Relaxed point defects in LaYSe2F2 (R-3m)

Each is one defect in a periodic cell, named by the atoms that it adds and removes. Nearby atoms may have rearranged, and its site needn't be the most stable one. Unless it was free, the lattice is the bulk crystal's, which may come from another functional.

La in place of one F atom (F15La9Se16Y8, charge +3, atomic moments summing to 0.6 μB), loosely relaxed in r2SCAN+rVV10:
48
Lattice="-8.3883 -7.2645 0 8.3883 -7.2645 0 2.0971 -6.0537 9.1038" pbc="T T T"
F 2.065 -8.569 0.009
La 0.116 -7.178 0.072
La 4.212 -7.174 0.063
La -2.058 -3.488 0.121
F 2.117 -6.01 0.169
F -0.108 -4.828 0.228
F -3.704 -9.359 0.334
F 6.234 -8.442 0.481
F -2.164 -6.834 0.527
F -0.9 -9.249 0.551
Se -2.125 -11.642 2.617
La -2.549 -8.788 2.587
Se -4.708 -6.892 2.674
Se 2.053 -10.825 2.834
Se 0.017 -14.675 2.904
Se 2.176 -3.632 2.936
Se 6.253 -11.028 3.009
Se 4.056 -7.398 2.987
Se -0.108 -7.37 3.295
Y 2.155 -15.706 4.439
Y 0.066 -12.23 4.352
Y 6.262 -8.535 4.363
Y -4.209 -12.234 4.462
Y 4.088 -12.073 4.543
Y 0.055 -4.781 4.5
Y 2.137 -8.589 4.615
Se -3.914 -9.615 5.711
Y -1.494 -8.156 5.841
Se 0.051 -16.845 5.856
Se -2.046 -13.397 5.866
Se 4.289 -9.661 6.082
Se 2.047 -6.095 6.06
Se 2.107 -13.435 6.151
Se 6.263 -12.807 6.232
Se 0.364 -10.121 6.29
F 6.421 -15.603 8.203
F -4.234 -12.03 8.552
La -0.023 -17.112 8.708
La -2.22 -13.192 8.743
F 8.431 -12.189 8.663
F 2.07 -8.387 8.815
F 2.177 -17.902 8.926
La 4.316 -16.941 8.852
F -4.118 -14.54 9.046
F 6.247 -10.758 9.002
La -6.263 -13.265 9.055
F -1.988 -10.807 9.052
La 4.122 -9.647 9.068

La in place of one F atom (F15La9Se16Y8, charge +1, atomic moments summing to 1.9 μB), relaxed in r2SCAN+rVV10:
48
Lattice="-8.3883 -7.2645 0 8.3883 -7.2645 0 2.0971 -6.0537 9.1038" pbc="T T T"
La 4.236 -7.319 0.033
F -2.084 -6.254 0.001
La -2.083 -3.636 0.047
La 2.178 -3.579 0.014
La 2.048 -10.844 0.05
F -6.273 -8.464 0.227
F 2.115 -8.462 0.259
F -4.238 -4.782 0.275
F 0.073 -4.784 0.29
F 4.252 -4.843 0.333
F -0.025 -12.111 0.351
F 6.301 -8.538 0.499
La -2.106 -8.452 1.594
Se 0.008 -14.536 2.954
Se -2.135 -10.98 3.011
Se 6.273 -10.972 3.002
Se 2.118 -10.845 3.027
Se 4.119 -7.274 3.011
Se -4.288 -7.181 3.005
Se 2.089 -3.658 2.984
Se 0.101 -7.266 3.059
Y 6.264 -8.493 4.413
Y 2.088 -15.766 4.479
Y -4.228 -12.12 4.544
Y -0.003 -12.115 4.458
Y -0.011 -4.867 4.547
Y 4.184 -12.093 4.58
Y 2.104 -8.49 4.648
Y -2.115 -8.504 4.843
Se -0.042 -16.912 5.957
Se -2.081 -13.37 5.954
Se 2.046 -13.355 6
Se 6.275 -13.272 6.126
Se -4.31 -9.718 6.148
Se 4.257 -9.663 6.113
Se 2.085 -6.043 6.097
Se 0.029 -9.802 6.158
F 8.401 -12.274 8.594
F 6.307 -15.734 8.715
F -4.316 -12.027 8.668
F 4.342 -12.028 8.663
F 2.106 -8.476 8.723
La 0.021 -17.195 8.845
La -2.285 -13.146 8.833
La 2.317 -13.152 8.883
F -1.834 -15.576 9.046
F 1.866 -15.579 9.085
La 2.084 -6.115 9.095

La in place of one Se atom (F16La9Se15Y8, charge +1, atomic moments summing to 1.1 μB), relaxed in r2SCAN+rVV10:
48
Lattice="-8.3883 -7.2645 0 8.3883 -7.2645 0 2.0971 -6.0537 9.1038" pbc="T T T"
La 2.134 -10.763 0.03
La 0.02 -7.167 0.013
La 4.246 -7.168 0.049
La 2.152 -3.576 0.015
La -4.205 -7.171 0.086
F 0 -11.951 0.292
F -2.1 -8.408 0.389
F 2.126 -8.388 0.41
F -4.189 -4.751 0.378
F 0.005 -4.725 0.443
F 4.25 -4.74 0.379
F -6.364 -8.362 0.585
F 6.406 -8.335 0.554
La 8.37 -9.175 2.319
Se -2.088 -10.989 2.944
Se 2.086 -11.047 2.993
Se 6.153 -10.938 3.042
Se 4.188 -7.371 3.049
Se -0.033 -7.31 2.996
Se -4.195 -7.356 3.089
Se 2.187 -3.659 3.087
Y -0.032 -12.342 4.402
Y -4.149 -12.19 4.531
Y -2.051 -8.584 4.547
Y 2.012 -8.613 4.475
Y -0.048 -4.934 4.546
Y 4.166 -12.202 4.611
Y 2.294 -15.762 4.834
Y 6.053 -8.503 4.83
Se -0.021 -16.965 5.931
Se -0.007 -9.863 6.014
Se 2.091 -6.176 5.963
Se 6.29 -13.41 6.112
Se -2.099 -13.313 6.141
Se 2.039 -13.307 6.124
Se -4.049 -9.833 6.153
Se 3.99 -9.801 6.16
F 2.12 -15.619 8.63
F 8.378 -11.989 8.563
F -2.133 -15.622 8.664
F -4.155 -12.007 8.692
La 2.113 -20.323 8.843
F 6.359 -15.617 8.754
F 0.004 -12.044 8.77
F 4.229 -12.028 8.793
F 2.112 -8.326 8.823
La 0.007 -16.816 9.031
La -0.022 -9.644 9.001

La in place of one Se atom (F16La9Se15Y8, charge +3, atomic moments summing to 1 μB), loosely relaxed in r2SCAN+rVV10:
48
Lattice="-8.3883 -7.2645 0 8.3883 -7.2645 0 2.0971 -6.0537 9.1038" pbc="T T T"
La 2.207 -10.806 0.021
La 2.146 -3.626 0.049
La -4.185 -7.271 0.083
La 4.321 -7.139 0.055
F 0.035 -12.037 0.212
F -2.071 -8.509 0.362
F 2.218 -8.455 0.353
F -4.154 -4.825 0.388
F 0.045 -4.82 0.361
F 4.295 -4.741 0.417
F -6.47 -8.378 0.563
F 6.828 -7.619 1.053
La 8.258 -8.898 2.512
Se -2.042 -11.004 2.894
Se -0.101 -7.245 2.95
Se 2.006 -11.119 2.967
Se 4.216 -7.431 3.033
Se 6.174 -10.852 3.054
Se -4.308 -7.367 3.072
Se 2.045 -3.566 3.083
Y 1.965 -8.617 4.328
Y -4.147 -12.18 4.376
Y -2.107 -8.559 4.457
Y -0.082 -12.166 4.599
Y 4.111 -12.206 4.574
Y -0.141 -4.957 4.625
Y 2.386 -15.794 4.994
Y 5.865 -8.513 5.046
Se 2.094 -6.173 5.796
Se -0.069 -16.869 5.867
Se -0.043 -9.733 6.016
Se 6.187 -13.437 6.108
Se -2.188 -13.268 6.143
Se 2.01 -13.296 6.121
Se -3.973 -9.932 6.155
Se 3.783 -9.859 6.218
F 8.394 -12.01 8.271
F -2.175 -15.674 8.595
F 2.191 -15.696 8.556
La -6.197 -13.065 8.562
F 0.023 -12.189 8.714
F -4.101 -12.054 8.685
F 4.302 -12.07 8.847
La 0.05 -16.872 8.966
F 6.64 -15.568 8.951
La 0.021 -9.868 8.974
La 2.188 -13.327 9.092
F 1.901 -8.312 9.07

La in place of one Se atom (F16La9Se15Y8, charge -1), loosely relaxed in r2SCAN+rVV10:
48
Lattice="-8.3883 -7.2645 0 8.3883 -7.2645 0 2.0971 -6.0537 9.1038" pbc="T T T"
La 2.11 -10.771 0.043
La -4.214 -7.167 0.047
La 4.227 -7.163 0.032
La 2.136 -3.555 0.045
F -0.011 -11.954 0.325
F -2.101 -8.399 0.371
F 2.101 -8.383 0.384
F -4.223 -4.764 0.379
F 4.252 -4.751 0.367
F -6.34 -8.347 0.519
F 6.357 -8.335 0.494
F -0.006 -4.729 0.5
La -0.008 -2.071 2.258
Se -2.085 -10.974 2.947
Se 2.097 -11.007 3.003
Se -4.136 -7.326 3.044
Se -0.004 -7.335 2.989
Se 4.136 -7.334 3.03
Se 6.1 -10.954 3.063
Se 2.265 -3.663 3.088
Y -0.019 -12.318 4.411
Y 2.038 -8.592 4.542
Y -0.021 -4.874 4.473
Y -4.181 -12.176 4.571
Y 4.21 -12.189 4.619
Y -2.046 -8.573 4.556
Y 2.301 -15.776 4.716
Y 6.071 -8.527 4.704
Se -0.005 -16.941 5.94
Se -0.002 -9.872 6.047
Se 2.076 -6.169 6.031
Se 6.328 -13.421 6.124
Se -2.076 -13.346 6.127
Se 2.054 -13.337 6.115
Se -4.055 -9.8 6.166
Se 4.047 -9.802 6.177
F 8.375 -11.986 8.6
F -2.116 -15.623 8.692
F 2.106 -15.625 8.667
F -4.176 -11.998 8.69
F 6.313 -15.622 8.792
F -0.001 -12.037 8.784
F 4.208 -12.027 8.795
F 2.105 -8.354 8.78
La 2.101 -20.359 8.943
La -0.003 -16.824 9.02
La 2.103 -13.209 9.103
La -0.036 -9.615 9.072

La in place of one Se atom (F16La9Se15Y8, charge +2, atomic moments summing to 1.5 μB), loosely relaxed in r2SCAN+rVV10:
48
Lattice="-8.3883 -7.2645 0 8.3883 -7.2645 0 2.0971 -6.0537 9.1038" pbc="T T T"
La 2.134 -10.782 0.035
La 4.246 -7.183 0.031
La 2.152 -3.601 0.038
La -4.207 -7.191 0.071
F -0.004 -11.988 0.272
F -2.102 -8.428 0.365
F 2.122 -8.406 0.399
F -4.188 -4.773 0.413
F 4.256 -4.754 0.399
F 0.003 -4.753 0.451
F -6.369 -8.366 0.594
F 6.42 -8.3 0.579
La 8.361 -9.033 2.451
Se -2.056 -10.975 2.914
Se 2.077 -11.055 2.989
Se 4.233 -7.392 3.036
Se -0.038 -7.271 2.968
Se 6.16 -10.888 3.066
Se -4.228 -7.366 3.081
Se 2.171 -3.611 3.096
Y 2.011 -8.591 4.415
Y -4.121 -12.198 4.466
Y -0.032 -12.183 4.504
Y -2.043 -8.553 4.5
Y 4.156 -12.214 4.583
Y -0.061 -4.919 4.563
Y 2.417 -15.808 4.941
Y 5.928 -8.538 4.944
Se -0.028 -16.873 5.861
Se 2.108 -6.167 5.919
Se -0.002 -9.793 6.029
Se 6.273 -13.408 6.094
Se -2.091 -13.306 6.118
Se 2.025 -13.312 6.096
Se -3.942 -9.901 6.168
Se 3.878 -9.859 6.2
F 8.377 -11.997 8.492
F -2.151 -15.646 8.621
F 2.126 -15.648 8.583
F -0.003 -12.052 8.745
F -4.153 -12.028 8.676
F 6.374 -15.633 8.77
La -6.274 -13.085 8.777
F 4.233 -12.041 8.788
La 0.009 -16.832 8.997
La -0.026 -9.67 9.029
F 2.1 -8.359 8.969
La 2.116 -13.24 9.091

Y in place of one F atom (F15La8Se16Y9, charge +2), relaxed in r2SCAN+rVV10:
48
Lattice="-8.3883 -7.2645 0 8.3883 -7.2645 0 2.0971 -6.0537 9.1038" pbc="T T T"
F 0 -11.937 0.003
La 2.156 -10.851 0.044
F 1.991 -8.49 0.043
La -2.085 -3.46 0.01
F -0.666 -9.26 0.126
F -3.515 -9.236 0.117
La 4.216 -7.231 0.08
F -6.337 -5.984 0.135
F -0.085 -4.812 0.101
F 4.213 -4.649 0.077
F -2.1 -6.834 0.22
F 6.322 -8.422 0.477
Y -2.089 -8.509 1.83
Se 0.015 -14.572 2.89
Se -2.147 -10.998 2.894
Se 6.273 -11.039 2.922
Se 2.081 -3.709 2.909
Se 2.139 -10.845 2.982
Se -4.197 -7.265 2.979
Se 4.066 -7.288 2.994
Se 0.035 -7.374 3.067
Y 6.228 -8.553 4.303
Y 2.125 -15.819 4.385
Y 0.027 -12.144 4.357
Y -4.265 -12.146 4.496
Y 4.2 -12.104 4.529
Y -0.011 -4.922 4.487
Y 2.083 -8.524 4.665
Y -2.084 -8.437 5.034
Se -0.039 -16.944 5.81
Se -2.072 -13.409 5.841
Se 2.048 -13.417 5.901
Se 4.266 -9.721 6.107
Se 2.089 -6.05 6.101
Se 6.267 -13.182 6.191
Se 0.057 -9.925 6.18
Se -4.331 -9.796 6.173
La 0.001 -17.16 8.607
La -2.294 -13.124 8.651
La 2.306 -13.133 8.717
F 8.391 -12.204 8.673
F 2.102 -8.398 8.758
F 6.292 -15.647 9.004
F -4.08 -14.554 9.036
F 4.291 -12.018 8.964
F -1.984 -10.856 9.039
La -6.284 -13.292 9.076
La 4.147 -9.636 9.082

Y in place of one F atom (F15La8Se16Y9, charge +4), loosely relaxed in r2SCAN+rVV10:
48
Lattice="-8.3883 -7.2645 0 8.3883 -7.2645 0 2.0971 -6.0537 9.1038" pbc="T T T"
La 2.083 -3.624 0.005
La 2.161 -10.896 0.109
F -6.151 -8.519 0.099
La 4.231 -7.299 0.091
La -2.072 -3.538 0.091
F -0.68 -9.268 0.2
F -3.452 -9.249 0.158
F 2.03 -8.522 0.185
F -2.069 -6.828 0.201
F -4.108 -4.86 0.168
F -0.043 -4.873 0.156
F 4.253 -4.709 0.215
F -0.007 -11.976 0.253
F 6.294 -8.501 0.556
Y -2.086 -8.454 1.81
Se 0.023 -14.509 2.901
Se 6.275 -11.004 2.993
Se -2.177 -10.837 3.05
Se 2.154 -10.821 3.041
Se -4.141 -7.244 3.029
Se 4.029 -7.245 3.018
Se 2.049 -3.701 2.952
Se -0.024 -7.348 3.126
Y 6.231 -8.484 4.307
Y 2.074 -15.789 4.381
Y 0.023 -12.1 4.374
Y -4.303 -12.122 4.534
Y -0.029 -4.859 4.542
Y 4.214 -12.057 4.575
Y 2.116 -8.501 4.708
Y -2.124 -8.516 5.196
Se -2.082 -13.336 5.828
Se -0.066 -16.872 5.879
Se 2.052 -13.379 5.893
Se 4.297 -9.651 6.109
Se 2.046 -6.034 6.1
Se 6.268 -13.214 6.189
Se 0.062 -9.891 6.211
Se -4.411 -9.726 6.2
La -2.293 -13.156 8.635
F 8.408 -12.283 8.645
La 0.03 -17.237 8.679
F 6.314 -15.716 8.653
La 2.362 -13.171 8.696
F -4.293 -12.041 8.745
F 4.348 -12.044 8.734
F 2.111 -8.456 8.779
La 2.11 -6.099 9.084

Y in place of one F atom (F15La8Se16Y9, charge -2), loosely relaxed in r2SCAN+rVV10:
48
Lattice="-8.3883 -7.2645 0 8.3883 -7.2645 0 2.0971 -6.0537 9.1038" pbc="T T T"
La 8.377 -7.263 0.015
La 4.206 -7.254 0.077
La -2.103 -3.65 0.055
F 0.011 -12.088 0.203
F 4.174 -4.819 0.174
F -4.195 -4.825 0.326
F -0.011 -4.83 0.328
F -6.288 -8.521 0.369
F 2.094 -8.51 0.376
F 6.286 -8.502 0.481
Y -2.105 -8.886 2.499
Se -2.137 -11.641 2.642
Se 2.177 -3.593 2.945
Se 0.078 -14.534 2.998
Se 6.276 -10.862 3.029
Se 2.044 -10.819 2.97
Se 4.089 -7.319 3.046
Se -4.176 -7.099 3.023
Se -0.01 -7.147 3.043
Y 2.198 -15.707 4.501
Y -4.173 -12.099 4.514
Y -0.051 -12.018 4.477
Y 6.297 -8.412 4.492
Y 0.035 -4.78 4.539
Y 4.15 -12.006 4.576
Y 1.972 -8.458 4.583
Y -2.001 -8.26 5.079
Se 0.051 -16.859 5.931
Se 2.07 -13.286 6.032
Se -2.074 -13.287 6.065
Se -4.205 -9.753 6.119
Se 4.163 -9.585 6.054
Se 2.116 -6.018 6.09
Se 6.285 -12.962 6.201
Se 0.078 -9.794 6.239
F -2.11 -15.722 8.456
F 2.108 -15.713 8.464
F 6.306 -15.704 8.677
F 8.398 -12.203 8.658
F 2.078 -8.456 8.723
F -0.009 -12.2 8.753
F -4.204 -12.135 8.785
F 4.188 -12.128 8.832
La -0.006 -16.957 8.855
La 2.088 -13.361 9.043
La 4.19 -9.691 9.034
La 4.186 -16.952 9.058
La -2.1 -13.366 9.071

Y in place of one F atom (F15La8Se16Y9, charge +3, atomic moments summing to 0.8 μB), relaxed in r2SCAN+rVV10:
48
Lattice="-8.3883 -7.2645 0 8.3883 -7.2645 0 2.0971 -6.0537 9.1038" pbc="T T T"
La 2.18 -10.89 0.08
F -6.159 -8.521 0.061
F 2.034 -8.523 0.148
La 4.236 -7.279 0.068
F -4.087 -4.844 0.12
La -2.063 -3.517 0.074
F 0.015 -11.978 0.229
F -3.469 -9.258 0.207
F -0.042 -4.848 0.154
F 4.241 -4.702 0.18
F -0.675 -9.266 0.258
F -2.069 -6.801 0.267
F 6.316 -8.474 0.527
Y -2.106 -8.451 1.932
Se 0.003 -14.535 2.916
Se -4.29 -7.182 2.916
Se 2.053 -3.679 2.947
Se -2.168 -10.958 2.974
Se 6.266 -11.004 2.987
Se 2.125 -10.833 3.016
Se 0.075 -7.288 3.035
Se 4.061 -7.265 3.002
Y 6.232 -8.498 4.338
Y 2.073 -15.784 4.402
Y 0.009 -12.115 4.388
Y -4.289 -12.125 4.516
Y -0.031 -4.875 4.54
Y 4.193 -12.087 4.557
Y 2.104 -8.507 4.669
Y -2.113 -8.537 5.114
Se -0.068 -16.891 5.903
Se -2.09 -13.355 5.868
Se 2.04 -13.389 5.933
Se 4.28 -9.666 6.106
Se 2.055 -6.05 6.094
Se 6.258 -13.218 6.171
Se 0.088 -9.899 6.204
Se -4.413 -9.747 6.184
F 8.415 -12.255 8.636
La 0.041 -17.205 8.736
La -2.266 -13.163 8.693
F 6.325 -15.696 8.769
La 2.339 -13.174 8.773
F -4.27 -12.043 8.766
F 4.332 -12.044 8.772
F 2.117 -8.439 8.768
La 4.177 -9.672 9.102
La 2.117 -6.079 9.087

Y in place of one F atom (F15La8Se16Y9, charge -1, atomic moments summing to 0.7 μB), relaxed in r2SCAN+rVV10:
48
Lattice="-8.3883 -7.2645 0 8.3883 -7.2645 0 2.0971 -6.0537 9.1038" pbc="T T T"
La 4.2 -7.241 0.077
F 0.005 -12.082 0.168
F 4.193 -4.811 0.214
F -4.194 -4.797 0.333
F -6.292 -8.514 0.379
F 2.103 -8.521 0.388
F 6.275 -8.515 0.429
F -0.024 -4.827 0.358
Y -2.115 -9.034 2.468
Se -2.104 -11.719 2.694
Se 0.102 -14.586 2.982
Se 2.003 -10.825 2.979
Se 6.273 -10.85 2.968
Se 4.076 -7.339 3.04
Se 2.232 -3.578 2.958
Se -0.118 -7.205 3.149
Se -4.055 -7.145 3.138
Y 2.202 -15.696 4.512
Y -4.189 -12.181 4.542
Y 0.001 -12.176 4.509
Y 4.144 -11.96 4.531
Y 6.283 -8.442 4.473
Y 0.051 -4.72 4.466
Y 2.01 -8.455 4.597
Y -2.073 -8.01 5.34
Se 0.057 -16.847 5.9
Se -2.078 -13.349 6.074
Se 2.121 -13.29 6.053
Se -4.159 -9.765 6.052
Se -0.023 -9.791 6.1
Se 4.151 -9.583 6.054
Se 2.051 -6.016 6.071
Se 6.298 -12.703 6.246
F 2.124 -15.715 8.423
F -2.108 -15.724 8.488
F 6.295 -15.693 8.532
F -0.009 -12.191 8.724
F 8.401 -12.186 8.697
F 2.08 -8.467 8.664
La 0 -16.965 8.798
F -4.203 -12.123 8.802
F 4.186 -12.122 8.883
La 4.176 -16.947 9.049
La 4.195 -9.69 9.043
La -2.099 -13.351 9.087
La 2.082 -13.368 9.087
La 0.001 -9.706 9.085
La 2.09 -6.059 9.099

Y in place of one Se atom (F16La8Se15Y9, charge +1, atomic moments summing to 1.4 μB), loosely relaxed in r2SCAN+rVV10:
48
Lattice="-8.3883 -7.2645 0 8.3883 -7.2645 0 2.0971 -6.0537 9.1038" pbc="T T T"
La 2.121 -10.806 0.009
La -4.217 -7.22 0.068
La 4.241 -7.222 0.052
F -0.001 -11.996 0.361
F -2.104 -8.442 0.392
F 2.116 -8.432 0.414
F -4.2 -4.791 0.39
F 0.004 -4.797 0.379
F 4.237 -4.784 0.397
F -6.355 -8.419 0.573
F 6.381 -8.409 0.551
Y 8.376 -9.185 2.301
Se -2.102 -10.953 2.956
Se 2.111 -11.012 2.982
Se 6.246 -10.884 3.017
Se -0.03 -7.279 2.985
Se 4.2 -7.31 3.039
Se -4.189 -7.308 3.069
Se 2.115 -3.606 3.05
Y -0.021 -12.267 4.417
Y -4.176 -12.15 4.532
Y 2.039 -8.569 4.461
Y -2.061 -8.538 4.544
Y 4.2 -12.159 4.577
Y -0.036 -4.919 4.578
Y 2.237 -15.709 4.79
Y 6.127 -8.446 4.786
Se -0.014 -16.973 6.005
Se 0.006 -9.827 6.012
Se 2.097 -6.156 6.006
Se 6.278 -13.377 6.112
Se -2.09 -13.26 6.12
Se 2.062 -13.25 6.099
Se -4.088 -9.791 6.126
Se 4.038 -9.769 6.134
F 2.112 -15.667 8.629
F 8.376 -12.033 8.618
F -2.131 -15.667 8.659
F 6.341 -15.667 8.723
F -4.166 -12.044 8.68
F -0.016 -12.089 8.754
F 4.234 -12.082 8.763
La 2.107 -20.371 8.913
La 0.002 -16.856 9.049
La -0.041 -9.696 8.999
F 2.106 -8.408 9.032
La 2.108 -13.269 9.096
La 4.256 -9.691 9.089

Y in place of one Se atom (F16La8Se15Y9, charge +3), loosely relaxed in r2SCAN+rVV10:
48
Lattice="-8.3883 -7.2645 0 8.3883 -7.2645 0 2.0971 -6.0537 9.1038" pbc="T T T"
La -2.107 -10.812 0.013
La 2.166 -10.806 0.009
La 0.018 -7.279 0.008
La 4.223 -7.181 0.056
F 0.013 -12.03 0.238
La -4.181 -7.178 0.165
F -2.121 -8.471 0.384
F 2.154 -8.459 0.428
F -4.151 -4.758 0.386
F 0.005 -4.832 0.391
F 4.205 -4.756 0.401
F -6.857 -8.209 0.904
F 6.864 -8.168 0.87
Y 8.355 -8.968 2.297
Se 2.065 -11.133 2.953
Se -2.044 -10.989 2.978
Se 6.33 -10.774 2.994
Se 4.343 -7.376 3.037
Se -0.073 -7.311 2.966
Se 2 -3.492 3.041
Se -4.318 -7.397 3.137
Y 2.059 -8.643 4.29
Y -4.15 -12.161 4.416
Y -0.029 -12.289 4.519
Y 4.199 -12.194 4.526
Y -2.093 -8.554 4.536
Y -0.084 -4.959 4.531
Y 2.192 -15.736 5.028
Y 6.156 -8.442 4.981
Se 2.12 -6.206 5.737
Se 0.033 -9.792 5.946
Se -0.045 -17.084 6.121
Se 6.268 -13.401 6.091
Se 2.097 -13.215 6.139
Se -4.077 -9.872 6.136
Se 3.999 -9.795 6.075
Se -2.155 -13.223 6.187
La -6.262 -13.037 8.532
F 2.128 -15.69 8.612
F 8.351 -12.077 8.586
F -4.118 -12.081 8.683
F -0.007 -12.127 8.739
F 2.106 -8.44 8.675
F -2.323 -15.574 8.821
F 6.539 -15.586 8.846
F 4.233 -12.108 8.754
La 0.038 -9.767 8.891
La 4.186 -9.749 9.026

Y in place of one Se atom (F16La8Se15Y9, charge -1), relaxed in r2SCAN+rVV10:
48
Lattice="-8.3883 -7.2645 0 8.3883 -7.2645 0 2.0971 -6.0537 9.1038" pbc="T T T"
La 2.109 -10.813 0.014
La -4.222 -7.218 0.031
La 4.234 -7.217 0.033
La 2.148 -3.617 0.018
F -0.004 -12 0.358
F -2.104 -8.434 0.363
F 2.104 -8.428 0.383
F -4.225 -4.808 0.385
F 4.248 -4.794 0.38
F -6.351 -8.403 0.529
F 6.371 -8.397 0.514
F -0.003 -4.789 0.458
Y -0.006 -2.09 2.236
Se -2.085 -10.957 2.954
Se 2.092 -10.989 2.984
Se 6.209 -10.859 3.03
Se -4.155 -7.296 3.034
Se -0.005 -7.271 2.978
Se 4.155 -7.301 3.028
Se 2.165 -3.585 3.058
Y -0.017 -12.247 4.431
Y -4.226 -12.121 4.544
Y 2.036 -8.557 4.523
Y -2.05 -8.535 4.545
Y -0.015 -4.853 4.533
Y 4.244 -12.137 4.573
Y 2.261 -15.739 4.721
Y 6.106 -8.491 4.714
Se -0.007 -16.938 6.018
Se -0.002 -9.821 6.048
Se 6.308 -13.392 6.125
Se -2.085 -13.306 6.097
Se 2.062 -13.294 6.089
Se -4.075 -9.766 6.143
Se 2.092 -6.152 6.059
Se 4.06 -9.775 6.151
F 8.381 -12.034 8.64
F -2.119 -15.668 8.687
F 2.104 -15.667 8.662
F -4.179 -12.042 8.68
F 6.32 -15.666 8.78
F -0.012 -12.082 8.757
F 4.219 -12.076 8.781
La 2.104 -20.397 8.97
La -0.001 -16.864 9.048
F 2.107 -8.418 8.95
La 2.103 -13.255 9.09
La -0.044 -9.676 9.057

Y in place of one Se atom (F16La8Se15Y9, charge +2, atomic moments summing to 0.8 μB), loosely relaxed in r2SCAN+rVV10:
48
Lattice="-8.3883 -7.2645 0 8.3883 -7.2645 0 2.0971 -6.0537 9.1038" pbc="T T T"
La 2.133 -10.741 0.01
La 0.001 -7.157 0.009
F -0.006 -11.964 0.123
La -4.134 -7.07 0.119
La 4.139 -7.071 0.067
F -2.108 -8.39 0.344
F -4.165 -4.656 0.279
F 4.191 -4.645 0.267
F 2.109 -8.379 0.367
F -0.015 -4.669 0.46
F -6.885 -8.401 0.899
F 6.894 -8.406 0.881
Y 8.37 -9.059 2.529
Se 2.096 -11.137 2.944
Se -2.059 -11.042 2.914
Se 6.304 -10.91 3.023
Se -0.03 -7.372 2.973
Se 4.244 -7.418 3.019
Se -4.224 -7.439 3.09
Se 2.06 -3.625 3.058
Y -0.016 -12.367 4.439
Y -4.158 -12.207 4.437
Y 2.047 -8.686 4.408
Y 4.221 -12.243 4.53
Y -2.046 -8.633 4.516
Y -0.05 -5.027 4.559
Y 6.066 -8.507 4.912
Y 2.298 -15.8 4.954
Se 2.14 -6.214 5.865
Se -0.023 -17.063 6.016
Se 0.008 -9.901 5.975
Se 6.286 -13.48 6.117
Se 2.089 -13.298 6.122
Se 4.009 -9.911 6.118
Se -2.115 -13.301 6.16
Se -4.004 -9.936 6.161
F 2.103 -8.387 8.361
F 2.109 -15.602 8.63
La -6.286 -13.078 8.678
F 8.341 -12.091 8.71
F -2.3 -15.467 8.811
F -4.147 -12.094 8.813
F 0.022 -11.995 8.768
F 4.174 -11.982 8.818
F 6.492 -15.476 8.876
La 0.046 -9.579 8.945
La -0.017 -16.793 9.038
La 4.145 -9.563 9.071

Y in place of one Se atom (F16La8Se15Y9, charge +4, atomic moments summing to 0.5 μB), loosely relaxed in r2SCAN+rVV10:
48
Lattice="-8.3883 -7.2645 0 8.3883 -7.2645 0 2.0971 -6.0537 9.1038" pbc="T T T"
La 2.191 -10.852 0.024
La 4.281 -7.25 0.023
La -4.233 -7.275 0.14
F -0.043 -2.491 0.058
F 0.016 -12.059 0.281
F 0.01 -4.986 0.284
F -2.135 -8.549 0.37
F 2.181 -8.522 0.422
F 4.236 -4.84 0.446
F -4.163 -4.854 0.477
F -6.829 -8.07 0.926
F 6.928 -7.883 0.999
Y 8.38 -8.966 2.245
Se -0.09 -7.213 2.924
Se 2.023 -11.079 2.973
Se -2.013 -10.934 2.96
Se 6.306 -10.709 2.981
Se 4.344 -7.36 3.014
Se 2.018 -3.454 3.029
Se -4.344 -7.357 3.117
Y 2.041 -8.548 4.232
Y -4.099 -12.137 4.386
Y 4.144 -12.165 4.523
Y -2.1 -8.477 4.485
Y -0.097 -4.903 4.549
Y -0.046 -12.027 4.666
Y 2.306 -15.774 5.049
Y 6.018 -8.483 5
Se 2.129 -6.138 5.705
Se -0.057 -16.957 6.045
Se 0.047 -9.59 6.011
Se -2.144 -13.251 6.145
Se 6.236 -13.336 6.062
Se 2.059 -13.235 6.105
Se -3.995 -9.864 6.141
Se 3.889 -9.755 6.121
F 8.354 -12.063 8.418
F 2.143 -15.769 8.539
La -6.243 -12.997 8.501
F -4.095 -12.07 8.574
F -0.052 -12.248 8.684
F 4.279 -12.213 8.714
F -2.355 -15.666 8.8
F 6.596 -15.655 8.884
La 0.008 -9.94 8.942
La -0.013 -16.918 9.084
La 2.121 -13.444 9.073
La 4.212 -9.907 9.054
